Relaxed structures from a DFT study of these cases:
- W on Ga's site with added H near the interface of amorphous SiO2 on amorphous InGaZnO4 (model 2)
- W on Ga's site near the interface of amorphous SiO2 on amorphous InGaZnO4 (model 2)

They can include metastable forms and reference structures, such as a clean host or a free molecule. Learned potentials proposed many of the starting structures, and made any amorphous part.

A periodic cell (Ga19In20O150Si35WZn20, charge +3), relaxed in r2SCAN:
245
Lattice="11 0 0 0 11 0 0 0 26.7144" pbc="T T T"
O 4.764 3.127 -0.002
O 1.322 7.013 0.028
In 0.021 9.117 0.035
Zn 8.995 1.17 0.206
O 6.999 1.416 0.199
O 3.615 9.103 0.168
Zn 10.732 3.466 0.532
O 7.248 3.918 0.549
O 6.737 6.873 0.687
Zn 5.893 0.078 0.904
O 6.864 9.446 0.901
O 9.767 10.596 0.989
Ga 2.598 10.556 1.081
Zn 2.783 7.64 1.231
O 9.901 7.878 1.332
Zn 2.397 2.634 1.645
Zn 0.043 6.343 1.641
O 3.99 6.261 1.704
O 4.265 0.091 1.811
O 9.582 2.448 1.806
O 1.52 9.193 1.788
O 1.018 4.186 1.902
O 9.165 5.38 2.032
O 1.661 0.911 2.1
In 8.598 9.247 2.237
Zn 10.631 0.787 2.349
In 5.795 6.66 2.526
In 7.955 3.522 2.599
O 1.42 6.797 2.982
O 3.419 3.333 3.081
In 2.869 5.312 3.212
O 6.647 2.123 3.436
O 7.515 7.71 3.375
Ga 4.582 10.299 3.473
O 8.966 10.885 3.532
O 6.853 5.154 3.621
Ga 1.602 8.562 3.58
In 0.112 3.663 3.693
Ga 8.68 6.134 3.727
O 3.541 8.786 3.717
O 6.382 10.257 3.825
Zn 4.834 2.451 4.012
Zn 2 0.862 4.127
O 0.278 1.714 4.237
Ga 7.426 0.741 4.384
O 9.261 4.154 4.412
O 4.501 6.302 4.402
O 3.892 0.677 4.497
O 0.979 10.049 4.571
O 9.924 6.972 4.738
Zn 10.202 0.263 5.021
Zn 6.789 8.638 4.988
O 1.548 4.648 5.112
Ga 5.8 5.215 5.27
Ga 3.756 7.755 5.423
O 1.828 7.781 5.543
O 8.666 1.37 5.702
O 4.586 3.701 5.662
O 8.482 9.43 5.895
O 5.044 9.072 5.981
Ga 2.757 3.608 6.148
In 0.268 6.264 6.104
O 6.69 6.858 6.122
O 6.14 1.103 6.277
O 2.413 1.778 6.388
In 9.107 3.353 6.427
O 7.081 4.323 6.35
Ga 1.234 9.449 6.351
In 4.296 0.153 6.53
O 10.895 10.825 6.896
O 4.014 6.709 7.01
Zn 5.984 2.919 7.173
O 9.576 5.351 7.226
Ga 7.822 5.881 7.21
O 2.694 9.965 7.297
Zn 7.72 0.843 7.378
Ga 0.87 1.373 7.413
O 10.947 2.963 7.407
O 10.961 8.364 7.441
W 9.26 9.21 7.445
Zn 5.578 7.794 7.499
O 2.708 4.134 7.95
O 8.377 7.836 8.085
O 8.04 2.563 8.188
O 1.112 6.145 8.167
Ga 3.016 6.059 8.364
O 8.576 10.489 8.541
O 4.443 0.659 8.633
Zn 0.677 4.269 8.64
Zn 3.324 2.441 8.835
O 5.399 3.182 8.981
O 7.163 5.624 8.954
O 5.464 8.808 9.046
O 1.631 1.34 9.085
In 3.555 9.752 9.207
Ga 0.641 7.74 9.297
O 2.544 7.78 9.586
O 4.2 5.849 9.8
Ga 8.559 2.65 9.925
Ga 5.702 4.763 9.854
Ga 8.707 5.958 9.972
O 9.94 1.467 10.127
O 10.198 7.013 10.146
O 0.305 9.481 10.085
Zn 9.709 10.589 10.299
In 5.289 1.409 10.457
Ga 0.672 1.921 10.522
O 9.195 4.276 10.55
O 0.987 3.789 10.683
In 6.714 8.763 10.651
O 3.611 2.591 10.798
O 7.289 1.998 11.132
O 3.364 10.518 11.098
O 7.825 7.022 11.227
Ga 3.635 7.06 11.198
O 5.906 10.604 11.381
O 8.52 9.657 11.509
Ga 2.683 3.875 11.622
O 5.997 4.7 11.662
In 1.465 10.043 11.738
Zn 10.499 4.549 12.022
O 5.243 7.841 11.961
O 0.826 1.05 12.104
O 2.969 5.616 12.224
In 9.598 7.896 12.255
O 2.633 8.206 12.347
In 7.383 0.279 12.635
Zn 6.971 3.337 12.649
O 10.768 6.266 12.763
In 6.687 6.282 12.875
In 4.232 9.648 12.889
Zn 1.42 6.966 13.246
O 0.197 9.061 13.269
O 2.479 3.361 13.368
O 6.087 1.905 13.541
O 8.061 4.671 13.589
O 10.313 3.396 13.662
O 8.917 0.633 13.838
O 8.144 7.523 13.834
O 2.348 10.464 13.818
In 0.911 2.009 13.937
O 5.614 10.523 14.165
In 3.384 4.966 14.296
O 5.203 6.129 14.394
Si 1.038 9.806 14.488
Si 9.159 4.043 14.648
Si 5.544 1.032 14.809
O 0.097 0.036 15.013
O 2.11 6.415 15.096
O 4.056 1.479 15.248
Si 9.449 10.928 15.166
O 8.929 9.425 15.335
Si 8.108 8.05 15.372
O 8.299 2.969 15.49
O 3.946 8.192 15.508
O 1.6 2.496 15.749
Si 5.223 7.191 15.668
O 6.518 8.117 15.713
O 1.335 8.815 15.708
O 9.849 5.005 15.766
Si 2.462 7.711 16.041
O 6.525 1.161 16.09
Si 3.112 2.385 16.191
O 3.859 3.939 16.17
O 9.104 0.706 16.52
O 8.748 7.166 16.53
Si 7.937 1.813 16.556
O 5.017 6.214 16.934
Si 9.388 5.809 17.112
Si 4.64 4.724 17.438
O 2.545 7.526 17.617
O 3.139 1.919 17.71
O 5.941 3.901 17.815
O 8.286 4.992 17.952
O 7.936 2.359 18.063
O 10.558 6.212 18.146
O 0.723 0.784 18.435
Si 7.392 3.795 18.543
O 3.645 4.793 18.675
Si 1.989 1.766 18.835
Si 2.575 7.923 19.196
O 1.38 3.194 19.273
O 9.839 9.784 19.277
O 2.984 9.462 19.452
Si 10.836 0.048 19.594
Si 10.847 6.564 19.716
O 1.132 7.532 19.778
O 2.86 1.086 20.019
O 3.659 7.039 19.981
O 7.324 3.832 20.139
Si 3.786 5.45 20.164
O 9.92 1.138 20.393
O 9.681 7.431 20.446
O 0.094 5.157 20.498
Si 2.543 10.591 20.541
Si 9.277 8.991 20.623
O 0.946 10.484 20.646
Si 1.234 4.012 20.663
O 5.232 5.232 20.775
O 2.623 4.766 21.041
O 7.689 9.042 20.994
Si 6.489 4.449 21.377
Si 9.383 0.589 21.829
O 0.96 2.898 21.805
O 7.761 0.535 21.947
O 9.809 9.975 21.865
O 3.189 10.452 21.988
O 7.393 5.488 22.189
O 5.911 3.252 22.291
Si 7.241 10.001 22.251
O 5.653 9.848 22.354
O 10.032 1.516 22.985
Si 4.398 10.595 23.017
Si 0.454 2.271 23.187
O 4.875 1.089 23.394
O 9.656 4.982 23.397
O 8.874 7.394 23.358
Si 8.29 5.877 23.462
Si 5.333 2.607 23.622
O 7.846 9.706 23.745
O 1.395 1.215 24.018
O 3.982 3.352 24.198
O 0.487 3.469 24.275
O 0.976 6.011 24.342
Si 8.915 8.657 24.365
O 3.879 9.908 24.383
Si 10.805 4.899 24.493
O 6.469 2.773 24.788
O 7.534 5.604 24.841
O 10.349 9.188 24.824
O 3.218 7.347 24.933
O 5.63 8.339 25.439
Si 4.046 8.672 25.381
Si 2.088 6.321 25.47
Si 1.218 1.248 25.631
Si 3.493 3.485 25.717
O 8.236 8.132 25.791
O 2.791 4.914 25.965
O 10.25 4.936 26.058
O 10.794 1.788 26.2
O 2.392 2.336 26.258
O 1.552 10.79 26.255
Si 6.369 2.863 26.397
Si 6.801 8.236 26.514
In 8.349 5.7 26.705

A periodic cell (Ga19In20O150Si35WZn20, net moment 1 μB), relaxed in r2SCAN:
245
Lattice="11 0 0 0 11 0 0 0 26.7144" pbc="T T T"
In 10.991 9.017 0.043
O 6.988 1.451 0.124
In 8.439 5.793 0.101
O 3.526 9.034 0.145
Zn 9.024 1.143 0.207
O 7.249 3.954 0.523
Zn 10.749 3.497 0.586
O 6.722 6.901 0.707
Zn 5.905 0.171 0.95
O 6.799 9.477 0.913
O 9.747 10.532 1.001
Ga 2.561 10.499 1.087
Zn 2.65 7.54 1.226
O 9.724 7.771 1.259
Zn 2.391 2.53 1.703
O 3.935 6.205 1.656
O 4.249 0.035 1.785
O 9.544 2.39 1.755
O 1.433 9.171 1.803
O 1.049 4.038 1.982
O 1.661 0.829 2.145
O 9.089 5.293 2.107
In 8.5 9.203 2.263
Zn 10.611 0.733 2.37
Zn 10.689 6.563 2.387
In 5.715 6.603 2.526
In 7.89 3.406 2.559
O 3.575 3.301 2.946
O 1.488 6.828 2.934
In 2.817 5.203 3.151
O 6.636 1.954 3.377
O 7.46 7.599 3.419
Ga 4.566 10.253 3.453
O 6.729 5.03 3.618
Ga 1.637 8.588 3.616
O 8.923 10.76 3.594
O 3.538 8.744 3.7
In 0.037 3.626 3.758
Ga 8.479 5.949 3.838
O 6.355 10.154 3.838
Zn 4.842 2.362 3.994
Zn 1.942 0.841 4.249
O 0.16 1.631 4.176
O 9.113 4.026 4.422
O 4.435 6.22 4.392
O 10.061 6.696 4.44
O 3.878 0.618 4.5
Ga 7.382 0.64 4.463
O 0.939 10.015 4.657
Zn 6.738 8.55 5.028
Zn 10.181 0.159 5.06
O 1.552 4.59 5.064
Ga 5.693 5.108 5.288
Ga 3.724 7.656 5.432
O 1.815 7.744 5.532
O 4.557 3.557 5.637
O 8.664 1.241 5.758
O 4.997 8.965 5.992
O 8.386 9.161 6.049
Ga 2.707 3.496 6.108
In 0.28 6.227 6.116
O 6.657 6.766 6.145
O 6.174 0.992 6.252
O 2.207 1.688 6.263
In 9.049 3.247 6.423
O 7.012 4.228 6.362
Ga 1.204 9.379 6.438
In 4.324 0.037 6.511
O 3.982 6.588 7.011
O 10.805 10.742 7.026
Zn 5.935 2.799 7.199
O 9.529 5.36 7.228
Ga 7.725 5.748 7.241
O 2.681 9.95 7.31
Zn 7.721 0.718 7.461
Ga 0.781 1.372 7.469
O 10.861 2.967 7.476
Zn 5.514 7.692 7.541
O 0.005 8.259 7.495
W 9.284 9.226 7.542
O 2.803 3.984 7.875
O 8.005 2.503 8.18
O 1.119 6.034 8.229
Ga 2.99 5.807 8.321
O 4.444 0.695 8.581
O 8.477 7.877 8.595
Zn 0.046 4.45 8.78
O 8.369 10.417 8.751
Zn 3.287 2.392 8.86
O 5.467 3.168 9.03
O 7.12 5.65 8.993
O 5.444 8.816 9.008
O 1.609 1.298 9.107
In 3.57 9.774 9.207
Ga 0.719 7.75 9.314
O 2.586 7.842 9.618
O 4.139 5.772 9.798
Ga 8.777 6.25 9.794
Ga 8.589 2.733 9.886
Ga 5.7 4.767 9.884
O 0.329 9.511 10.1
O 9.957 1.541 10.155
O 9.408 4.419 10.196
O 10.449 6.91 10.329
Zn 9.746 10.642 10.257
In 5.334 1.446 10.426
In 6.954 8.881 10.394
Ga 0.697 1.977 10.54
O 3.623 2.609 10.807
O 1.011 3.818 10.788
Ga 3.672 7.116 11.129
O 3.424 10.611 11.085
O 7.361 2.129 11.159
O 7.941 7.098 11.225
O 6.024 10.649 11.308
Ga 2.735 3.935 11.617
O 8.637 9.724 11.585
O 5.968 4.774 11.707
In 1.526 10.086 11.73
O 5.319 7.893 11.83
Zn 10.562 4.728 11.914
O 0.857 1.08 12.116
O 2.989 5.693 12.221
In 9.674 7.941 12.292
O 2.716 8.269 12.348
In 7.495 0.348 12.57
Zn 6.967 3.419 12.669
In 6.708 6.421 12.794
In 4.367 9.694 12.766
O 10.781 6.301 12.95
Zn 1.474 7.041 13.212
O 0.29 9.095 13.312
O 2.598 3.419 13.39
O 6.148 1.936 13.539
O 10.343 3.477 13.614
O 8.086 4.76 13.57
O 2.439 10.522 13.815
O 8.956 0.713 13.875
In 0.957 2.116 13.887
O 8.163 7.605 13.86
O 5.677 10.543 14.149
In 3.472 5.072 14.251
O 5.277 6.248 14.403
Si 1.138 9.879 14.495
Si 9.194 4.115 14.596
Si 5.613 1.046 14.787
O 0.167 0.09 15.02
O 2.194 6.495 15.107
Si 9.525 10.995 15.172
O 4.135 1.507 15.263
Si 8.167 8.123 15.39
O 8.984 9.502 15.383
O 8.325 3.045 15.459
O 4.029 8.265 15.62
O 1.645 2.519 15.73
Si 5.299 7.258 15.707
O 9.878 5.032 15.77
O 6.597 8.176 15.817
O 1.433 8.915 15.752
O 6.596 1.189 16.08
Si 3.163 2.429 16.15
Si 2.528 7.778 16.06
O 3.909 3.984 16.152
O 9.188 0.797 16.525
Si 7.996 1.88 16.52
O 8.851 7.238 16.535
O 5.097 6.237 16.95
Si 9.416 5.846 17.096
Si 4.665 4.758 17.427
O 2.556 7.538 17.643
O 3.168 1.971 17.684
O 5.936 3.918 17.875
O 8.266 5.075 17.933
O 7.983 2.436 18.034
O 10.582 6.19 18.166
O 0.752 0.795 18.404
Si 7.416 3.851 18.54
O 3.639 4.846 18.646
Si 2.015 1.789 18.793
Si 2.582 7.937 19.21
O 9.87 9.785 19.248
O 1.389 3.205 19.256
O 3.001 9.473 19.472
Si 10.855 0.063 19.556
Si 10.864 6.565 19.724
O 1.135 7.554 19.796
O 2.885 1.103 19.979
O 3.652 7.053 20.018
O 7.385 3.889 20.148
Si 3.801 5.461 20.147
O 9.923 1.149 20.341
O 9.686 7.438 20.436
O 0.131 5.165 20.517
Si 2.557 10.624 20.535
Si 9.287 9.002 20.595
O 0.959 10.521 20.627
Si 1.26 4.004 20.659
O 5.263 5.249 20.724
O 7.693 9.065 20.948
O 2.66 4.743 21.028
Si 6.494 4.458 21.378
Si 9.387 0.605 21.782
O 0.987 2.87 21.779
O 9.816 9.993 21.826
O 7.764 0.556 21.875
O 3.188 10.506 21.988
O 5.864 3.242 22.231
Si 7.235 10.029 22.205
O 7.329 5.48 22.276
O 5.644 9.886 22.303
O 10.033 1.527 22.935
Si 4.402 10.618 23.023
Si 0.462 2.265 23.174
O 4.89 1.106 23.402
O 9.625 4.998 23.392
O 8.815 7.42 23.357
Si 8.267 5.893 23.525
Si 5.314 2.641 23.605
O 7.841 9.752 23.692
O 1.386 1.209 24.007
O 3.957 3.376 24.164
O 0.477 3.48 24.223
O 0.948 6.01 24.257
Si 8.872 8.69 24.366
O 3.887 9.917 24.374
Si 10.786 4.898 24.487
O 6.473 2.849 24.732
O 3.23 7.346 24.791
O 10.313 9.196 24.818
O 7.583 5.657 24.938
Si 2.061 6.377 25.373
O 5.59 8.338 25.442
Si 4.005 8.658 25.367
Si 1.22 1.252 25.636
Si 3.466 3.525 25.697
O 8.168 8.225 25.779
O 2.749 4.958 25.896
O 10.253 4.908 26.039
O 10.798 1.808 26.179
O 2.394 2.351 26.225
O 1.548 10.795 26.248
Si 6.378 2.92 26.354
Si 6.748 8.26 26.536
O 4.768 3.183 26.647
O 1.303 7.157 26.569

A periodic cell (Ga19In20O150Si35WZn20, charge +2, net moment 1 μB), relaxed in r2SCAN:
245
Lattice="11 0 0 0 11 0 0 0 26.7144" pbc="T T T"
In 8.353 5.709 0.01
O 1.318 7.017 0.015
In 0.016 9.105 0.03
Zn 8.984 1.154 0.204
O 6.986 1.413 0.171
O 3.593 9.093 0.161
Zn 10.71 3.453 0.534
O 7.237 3.921 0.539
O 6.731 6.882 0.681
Zn 5.895 0.092 0.931
O 6.862 9.455 0.899
O 9.767 10.582 0.984
Ga 2.584 10.553 1.081
Zn 2.768 7.633 1.243
O 9.876 7.848 1.293
Zn 2.367 2.637 1.652
Zn 0.033 6.33 1.655
O 3.989 6.257 1.699
O 4.253 0.08 1.805
O 9.543 2.422 1.769
O 1.5 9.192 1.783
O 0.99 4.181 1.895
O 9.155 5.367 2.029
O 1.649 0.908 2.089
In 8.601 9.234 2.24
Zn 10.611 0.79 2.356
In 5.791 6.666 2.528
In 7.946 3.51 2.598
O 1.426 6.8 2.964
O 3.422 3.335 3.06
In 2.878 5.314 3.223
O 6.635 2.103 3.413
O 7.518 7.703 3.373
Ga 4.572 10.292 3.472
O 8.956 10.877 3.531
O 6.842 5.148 3.617
Ga 1.59 8.562 3.583
In 0.124 3.683 3.725
Ga 8.673 6.116 3.734
O 3.529 8.781 3.705
O 6.373 10.248 3.815
Zn 4.826 2.447 4.004
Zn 1.986 0.863 4.129
O 0.257 1.712 4.21
Ga 7.41 0.735 4.39
O 9.244 4.148 4.404
O 4.5 6.305 4.404
O 3.881 0.677 4.487
O 0.964 10.052 4.569
O 9.935 6.963 4.716
Zn 10.192 0.263 5.022
Zn 6.786 8.635 4.985
O 1.563 4.655 5.112
Ga 5.797 5.212 5.271
Ga 3.748 7.756 5.423
O 1.822 7.785 5.534
O 8.661 1.369 5.7
O 4.586 3.693 5.656
O 8.475 9.422 5.903
O 5.036 9.072 5.973
In 0.262 6.265 6.109
O 6.691 6.86 6.123
Ga 2.758 3.601 6.151
O 6.139 1.098 6.258
O 2.394 1.77 6.372
In 9.103 3.352 6.43
O 7.076 4.322 6.356
Ga 1.225 9.449 6.351
In 4.287 0.154 6.522
O 10.882 10.82 6.902
O 4.011 6.71 7.011
Zn 5.973 2.914 7.17
O 9.57 5.352 7.236
Ga 7.815 5.88 7.216
O 2.684 9.967 7.296
Zn 7.71 0.841 7.377
Ga 0.864 1.368 7.418
O 10.943 2.961 7.412
O 10.96 8.359 7.444
Zn 5.574 7.801 7.496
W 9.259 9.212 7.452
O 2.71 4.126 7.955
O 8.388 7.835 8.105
O 8.039 2.559 8.192
O 1.118 6.146 8.176
Ga 3.02 6.051 8.367
O 8.571 10.492 8.545
O 4.444 0.665 8.625
Zn 0.676 4.27 8.639
Zn 3.327 2.438 8.84
O 5.407 3.18 8.987
O 7.163 5.627 8.964
O 5.467 8.815 9.044
O 1.632 1.336 9.088
In 3.555 9.756 9.203
Ga 0.648 7.735 9.302
O 2.553 7.782 9.6
O 4.202 5.843 9.807
Ga 8.563 2.649 9.927
Ga 5.706 4.762 9.86
Ga 8.715 5.957 9.97
O 9.944 1.466 10.134
O 0.306 9.473 10.094
O 10.216 6.997 10.167
Zn 9.714 10.587 10.293
In 5.294 1.405 10.452
Ga 0.676 1.923 10.526
O 9.186 4.274 10.569
In 6.724 8.764 10.644
O 0.987 3.792 10.696
O 3.614 2.593 10.804
O 7.299 1.993 11.143
O 3.366 10.533 11.096
O 7.839 7.022 11.234
Ga 3.639 7.07 11.194
O 5.909 10.6 11.397
O 8.531 9.661 11.518
Ga 2.688 3.883 11.621
O 5.994 4.702 11.675
In 1.471 10.046 11.74
Zn 10.508 4.557 12.022
O 5.253 7.839 11.962
O 0.827 1.052 12.111
O 2.97 5.627 12.228
In 9.611 7.896 12.253
O 2.646 8.218 12.358
In 7.402 0.282 12.631
Zn 6.979 3.34 12.643
O 10.77 6.264 12.793
In 6.694 6.29 12.873
In 4.252 9.667 12.872
Zn 1.428 6.975 13.239
O 0.211 9.063 13.286
O 2.495 3.369 13.374
O 6.114 1.907 13.561
O 8.059 4.67 13.611
O 10.318 3.394 13.671
O 8.154 7.528 13.845
O 2.36 10.479 13.827
O 8.916 0.627 13.867
In 0.926 2.015 13.935
O 5.622 10.521 14.182
In 3.401 4.981 14.286
O 5.218 6.143 14.408
Si 1.055 9.815 14.495
Si 9.165 4.04 14.654
Si 5.562 1.03 14.817
O 0.11 0.039 15.031
O 2.123 6.423 15.103
Si 9.464 10.922 15.185
O 4.075 1.487 15.255
Si 8.12 8.05 15.381
O 8.956 9.416 15.368
O 8.316 2.968 15.513
O 3.961 8.198 15.538
Si 5.239 7.201 15.681
O 6.532 8.13 15.732
O 1.355 8.829 15.723
O 1.613 2.5 15.753
O 9.86 4.999 15.776
Si 2.473 7.715 16.047
O 6.534 1.157 16.11
Si 3.127 2.396 16.186
O 3.875 3.949 16.172
O 9.115 0.698 16.543
O 8.743 7.154 16.543
Si 7.948 1.807 16.568
O 5.045 6.219 16.949
Si 9.396 5.802 17.116
Si 4.653 4.731 17.439
O 2.545 7.517 17.626
O 3.152 1.93 17.709
O 5.947 3.902 17.834
O 8.303 4.982 17.97
O 7.94 2.352 18.078
O 10.567 6.212 18.149
O 0.732 0.787 18.424
Si 7.4 3.789 18.553
O 3.647 4.803 18.669
Si 1.996 1.772 18.825
Si 2.577 7.924 19.198
O 1.384 3.198 19.266
O 9.846 9.783 19.263
O 2.988 9.463 19.449
Si 10.841 0.05 19.579
Si 10.852 6.566 19.717
O 1.133 7.539 19.786
O 2.863 1.089 20.012
O 3.657 7.042 19.993
O 7.336 3.827 20.152
Si 3.791 5.452 20.16
O 9.921 1.141 20.373
O 9.682 7.434 20.441
O 0.104 5.16 20.5
Si 2.545 10.595 20.534
Si 9.278 8.994 20.61
O 0.948 10.488 20.634
Si 1.241 4.01 20.659
O 5.243 5.237 20.759
O 2.633 4.759 21.038
O 7.689 9.048 20.976
Si 6.487 4.446 21.38
Si 9.381 0.595 21.81
O 0.964 2.89 21.794
O 9.809 9.982 21.849
O 7.759 0.541 21.919
O 3.189 10.456 21.981
O 7.38 5.484 22.203
Si 7.239 10.008 22.234
O 5.888 3.251 22.279
O 5.651 9.853 22.338
O 10.027 1.523 22.964
Si 4.397 10.593 23.014
Si 0.452 2.27 23.179
O 8.857 7.404 23.346
O 4.875 1.086 23.39
O 9.654 4.994 23.389
Si 8.287 5.883 23.47
Si 5.321 2.608 23.619
O 7.849 9.722 23.724
O 1.388 1.211 24.006
O 3.967 3.346 24.188
O 0.484 3.473 24.256
O 0.972 6.011 24.334
Si 8.907 8.666 24.358
O 3.874 9.9 24.372
Si 10.801 4.9 24.491
O 6.462 2.788 24.773
O 10.345 9.186 24.811
O 7.543 5.615 24.852
O 3.216 7.342 24.916
O 5.621 8.346 25.437
Si 4.036 8.668 25.38
Si 2.084 6.322 25.463
Si 1.209 1.242 25.624
Si 3.481 3.481 25.712
O 8.22 8.155 25.776
O 2.786 4.913 25.953
O 10.244 4.926 26.049
O 10.781 1.783 26.176
O 2.38 2.333 26.244
O 1.549 10.785 26.242
Si 6.364 2.866 26.388
Si 6.793 8.247 26.514
O 4.756 3.123 26.696

A periodic cell (Ga19In20O150Si35WZn20, charge +2, net moment 1 μB), relaxed in r2SCAN:
245
Lattice="11 0 0 0 11 0 0 0 26.7144" pbc="T T T"
In 0.011 9.036 0.048
In 8.417 5.758 0.053
Zn 9.043 1.171 0.216
O 7.01 1.455 0.179
O 3.561 9.042 0.163
O 7.257 3.946 0.545
Zn 10.782 3.525 0.567
O 6.731 6.877 0.716
Zn 5.904 0.127 0.892
O 6.819 9.453 0.916
O 9.763 10.567 1.013
Ga 2.589 10.505 1.087
Zn 2.682 7.545 1.211
O 9.77 7.838 1.322
Zn 2.431 2.542 1.676
O 3.953 6.202 1.675
O 4.274 0.054 1.79
O 9.606 2.438 1.809
O 1.468 9.181 1.814
O 1.08 4.071 1.986
O 9.111 5.32 2.093
O 1.697 0.845 2.16
Zn 10.73 6.566 2.345
In 8.515 9.239 2.261
Zn 10.661 0.739 2.353
In 5.74 6.589 2.527
In 7.911 3.422 2.563
O 1.506 6.83 2.949
O 3.518 3.281 3.037
In 2.822 5.21 3.153
O 6.661 2.007 3.439
O 7.472 7.611 3.415
Ga 4.587 10.275 3.452
O 6.768 5.047 3.635
Ga 1.667 8.594 3.606
O 8.934 10.791 3.596
In 0.024 3.596 3.696
O 3.569 8.756 3.715
Ga 8.512 5.976 3.812
O 6.373 10.179 3.842
Zn 4.863 2.384 4.024
Zn 1.98 0.861 4.24
O 0.195 1.635 4.194
O 9.151 4.033 4.419
O 4.461 6.223 4.395
O 3.909 0.626 4.522
Ga 7.405 0.657 4.471
O 10.085 6.699 4.45
O 0.972 10.017 4.645
Zn 10.199 0.172 5.049
Zn 6.736 8.562 5.008
O 1.523 4.588 5.07
Ga 5.731 5.134 5.312
Ga 3.746 7.665 5.426
O 1.834 7.736 5.531
O 4.576 3.591 5.658
O 8.681 1.255 5.768
O 5.016 8.978 5.999
O 8.419 9.194 5.955
Ga 2.719 3.519 6.106
In 0.303 6.228 6.103
O 6.662 6.792 6.13
O 6.195 0.999 6.282
O 2.231 1.713 6.265
In 9.037 3.269 6.423
O 7.052 4.285 6.388
Ga 1.224 9.389 6.418
In 4.352 0.042 6.526
O 3.993 6.6 7.005
O 10.827 10.745 6.994
Zn 6 2.825 7.209
O 9.575 5.331 7.153
Ga 7.802 5.871 7.245
O 2.701 9.947 7.298
Ga 0.787 1.377 7.447
Zn 7.762 0.689 7.468
O 10.852 2.957 7.466
Zn 5.525 7.704 7.538
O 0.022 8.251 7.451
W 9.286 9.171 7.463
O 2.792 4.011 7.872
O 7.994 2.478 8.178
O 1.111 6.03 8.201
Ga 2.992 5.84 8.32
O 8.447 7.701 8.327
O 4.433 0.684 8.591
O 8.368 10.307 8.714
Zn 3.282 2.407 8.845
Zn 0.071 4.429 8.774
O 5.438 3.164 9.015
O 7.141 5.583 8.974
O 5.428 8.812 9.012
O 1.61 1.301 9.084
In 3.549 9.771 9.211
Ga 0.702 7.752 9.289
O 2.568 7.816 9.584
O 4.155 5.793 9.782
Ga 8.742 6.21 9.81
Ga 8.581 2.72 9.883
Ga 5.696 4.76 9.868
O 9.942 1.51 10.113
O 0.326 9.518 10.059
O 9.414 4.402 10.18
Zn 9.714 10.613 10.235
O 10.378 6.962 10.261
In 5.321 1.462 10.427
Ga 0.681 1.95 10.518
In 6.857 8.882 10.469
O 0.995 3.798 10.748
O 3.608 2.602 10.794
O 7.342 2.128 11.141
Ga 3.651 7.096 11.135
O 3.394 10.575 11.088
O 7.889 7.106 11.188
O 5.987 10.674 11.3
Ga 2.706 3.91 11.616
O 8.59 9.714 11.559
O 5.974 4.762 11.681
In 1.488 10.072 11.721
O 5.288 7.901 11.845
Zn 10.543 4.67 11.928
O 0.838 1.07 12.097
O 2.979 5.663 12.207
In 9.635 7.937 12.28
O 2.674 8.241 12.324
In 7.446 0.342 12.586
Zn 6.953 3.409 12.677
In 6.688 6.395 12.799
In 4.292 9.672 12.818
O 10.761 6.294 12.871
Zn 1.449 7.01 13.217
O 0.249 9.085 13.275
O 2.546 3.398 13.375
O 6.094 1.933 13.509
O 8.086 4.756 13.53
O 10.327 3.469 13.598
O 8.952 0.716 13.825
O 8.139 7.59 13.828
O 2.401 10.489 13.798
In 0.92 2.084 13.892
O 5.653 10.546 14.123
In 3.43 5.03 14.267
O 5.239 6.207 14.372
Si 1.092 9.851 14.479
Si 9.176 4.113 14.586
Si 5.572 1.05 14.776
O 0.134 0.074 14.991
O 2.154 6.469 15.088
Si 9.488 10.994 15.14
O 4.09 1.49 15.246
O 8.927 9.505 15.322
O 8.293 3.038 15.418
Si 8.135 8.113 15.364
O 3.989 8.239 15.548
O 1.611 2.503 15.722
Si 5.258 7.23 15.675
O 1.383 8.875 15.718
O 9.853 5.035 15.751
O 6.559 8.146 15.766
Si 2.497 7.757 16.042
O 6.567 1.196 16.051
O 3.87 3.961 16.148
Si 3.125 2.404 16.159
O 9.156 0.797 16.487
Si 7.968 1.885 16.501
O 8.839 7.244 16.501
O 5.042 6.22 16.917
Si 9.391 5.85 17.085
Si 4.633 4.742 17.424
O 2.553 7.546 17.621
O 3.136 1.944 17.685
O 5.914 3.908 17.847
O 8.226 5.083 17.897
O 7.97 2.443 18.008
O 10.549 6.19 18.158
O 0.729 0.783 18.426
Si 7.392 3.854 18.521
O 3.62 4.83 18.648
Si 1.995 1.772 18.814
Si 2.572 7.932 19.199
O 1.379 3.193 19.267
O 9.85 9.781 19.276
O 2.986 9.466 19.469
Si 10.841 0.053 19.587
Si 10.846 6.559 19.72
O 1.124 7.54 19.771
O 2.873 1.09 19.995
O 3.646 7.046 19.997
O 7.364 3.887 20.126
Si 3.786 5.455 20.148
O 9.917 1.139 20.383
O 9.679 7.429 20.448
O 0.111 5.158 20.509
Si 2.547 10.608 20.545
Si 9.278 8.991 20.622
O 0.95 10.505 20.649
Si 1.245 4.003 20.663
O 5.244 5.237 20.732
O 2.641 4.749 21.033
O 7.688 9.051 20.987
Si 6.492 4.462 21.367
Si 9.39 0.589 21.823
O 0.976 2.881 21.798
O 7.768 0.542 21.937
O 9.812 9.975 21.861
O 3.183 10.484 21.999
O 7.349 5.493 22.239
Si 7.234 10.013 22.242
O 5.893 3.254 22.257
O 5.644 9.879 22.339
O 10.046 1.51 22.977
Si 4.396 10.62 23.029
Si 0.467 2.265 23.189
O 4.869 1.116 23.4
O 9.629 4.973 23.395
O 8.852 7.397 23.379
Si 8.273 5.877 23.502
Si 5.322 2.639 23.611
O 7.829 9.714 23.736
O 1.404 1.219 24.031
O 3.977 3.39 24.188
O 0.486 3.474 24.256
O 0.953 6.014 24.272
Si 8.888 8.667 24.379
O 3.896 9.934 24.401
Si 10.793 4.898 24.482
O 6.472 2.812 24.763
O 3.235 7.353 24.819
O 10.315 9.205 24.844
O 7.56 5.622 24.905
Si 2.064 6.38 25.386
Si 4.023 8.664 25.372
O 5.607 8.33 25.452
Si 1.235 1.262 25.65
Si 3.481 3.539 25.711
O 8.201 8.161 25.803
O 2.753 4.964 25.926
O 10.256 4.925 26.044
O 10.819 1.82 26.222
O 2.409 2.361 26.26
O 1.556 10.804 26.272
Si 6.378 2.909 26.375
Si 6.769 8.233 26.535
O 1.308 7.157 26.594
O 4.773 3.19 26.685
